Relaxed structures: Ni(001) on BaSO4(001) (baryte structure)

The metal film is strained to fit the substrate, and the learned potential PET-MAD placed it. DFT then relaxed the substrate's upper half and the film's two nearest planes, with the rest of the film rigid.

The substrate's slab alone (8 Ba, 32 O and 8 S atoms), relaxed in r2SCAN+rVV10:
48
Lattice="0 5.4079 0 -8.8478 0 0 0 0 31.7266" pbc="T T F"
O -7.122 1.111 5.5
O -0.708 0.878 5.826
S -8.257 1.113 6.445
O -3.685 2.506 6.386
Ba -6.027 3.875 6.413
O -3.839 0.068 6.521
O -8.248 2.423 7.187
S -3.863 1.338 7.285
O -8.02 0.027 7.463
Ba -1.658 4.075 7.543
O -5.173 1.474 7.966
O -2.744 1.321 8.265
O -6.094 4.061 9.077
O -3.669 4.019 9.445
Ba -7.23 1.331 9.808
O -0.707 2.868 10
O -0.738 5.271 10.01
S -4.996 4.044 10.074
O -5.162 2.846 10.94
S -0.574 4.069 10.877
O -5.129 5.255 10.929
Ba -2.798 1.37 11.076
O -8.092 4.083 11.498
O -1.666 4.056 11.875
O -7.195 1.352 12.611
O -0.77 1.367 12.974
Ba -6.067 4.082 13.407
O -3.718 0.167 13.538
O -3.73 2.575 13.545
S -8.291 1.367 13.602
S -3.871 1.368 14.403
O -8.155 0.176 14.489
O -8.14 2.577 14.461
Ba -1.643 4.069 14.672
O -5.192 1.359 15.041
O -2.767 1.377 15.393
O -6.164 4.066 16.215
O -3.733 4.194 16.496
Ba -7.236 1.429 16.938
O -0.877 2.81 17.017
S -5.039 4.087 17.187
O -0.657 5.21 17.265
Ba -2.869 1.244 18.043
O -5.074 2.828 17.972
S -0.657 3.911 18.026
O -5.204 5.271 18.069
O -8.221 3.691 18.676
O -1.81 3.924 18.949

The substrate's slab alone (8 Ba, 32 O and 8 S atoms), relaxed in r2SCAN+rVV10:
48
Lattice="0 5.4079 0 -8.8478 0 0 0 0 31.7266" pbc="T T F"
O -7.122 1.111 5.5
O -0.708 0.878 5.826
S -8.257 1.113 6.445
O -3.685 2.506 6.386
Ba -6.027 3.875 6.413
O -3.839 0.068 6.521
O -8.248 2.423 7.187
S -3.863 1.338 7.285
O -8.02 0.027 7.463
Ba -1.658 4.075 7.543
O -5.173 1.474 7.966
O -2.744 1.321 8.265
O -6.094 4.061 9.077
O -3.669 4.019 9.445
Ba -7.23 1.331 9.808
O -0.707 2.868 10
O -0.738 5.271 10.01
S -4.996 4.044 10.074
O -5.162 2.846 10.94
S -0.574 4.069 10.877
O -5.129 5.255 10.929
Ba -2.798 1.37 11.076
O -8.092 4.083 11.498
O -1.666 4.056 11.875
O -7.182 1.352 12.606
O -0.757 1.326 12.979
Ba -6.053 4.043 13.403
O -3.689 2.568 13.538
O -3.723 0.159 13.551
S -8.276 1.341 13.602
S -3.856 1.371 14.405
O -8.114 0.141 14.473
O -8.145 2.544 14.477
Ba -1.621 4.083 14.673
O -5.182 1.397 15.034
O -2.758 1.354 15.402
O -6.11 4.094 16.214
O -3.682 3.943 16.513
Ba -7.196 1.342 16.936
O -0.833 5.394 17.023
S -4.991 4.079 17.193
O -0.616 2.993 17.27
S -0.597 4.295 18.027
O -5.016 5.35 17.956
Ba -2.829 1.541 18.065
O -5.168 2.912 18.093
O -8.141 4.512 18.643
O -1.727 4.291 18.977

The strained film alone (32 Ni atoms), relaxed in r2SCAN+rVV10:
32
Lattice="0 5.4079 0 -8.8478 0 0 0 0 31.7266" pbc="T T F"
Ni -8.519 0.667 21.265
Ni -2.989 1.343 21.265
Ni -6.307 2.019 21.265
Ni -0.777 2.695 21.265
Ni -4.095 3.371 21.265
Ni -7.413 4.047 21.265
Ni -1.883 4.723 21.265
Ni -5.201 5.399 21.265
Ni -6.86 0.328 22.936
Ni -1.33 1.004 22.936
Ni -4.648 1.68 22.936
Ni -7.966 2.356 22.936
Ni -2.436 3.032 22.936
Ni -5.754 3.708 22.936
Ni -0.224 4.384 22.936
Ni -3.542 5.06 22.936
Ni -8.52 0.665 24.697
Ni -2.99 1.341 24.697
Ni -6.308 2.017 24.697
Ni -0.778 2.693 24.697
Ni -4.096 3.369 24.697
Ni -7.414 4.045 24.697
Ni -1.884 4.721 24.697
Ni -5.202 5.397 24.697
Ni -6.861 0.327 26.43
Ni -1.331 1.003 26.43
Ni -4.649 1.679 26.43
Ni -7.967 2.355 26.43
Ni -2.437 3.031 26.43
Ni -5.755 3.707 26.43
Ni -0.225 4.383 26.43
Ni -3.543 5.059 26.43
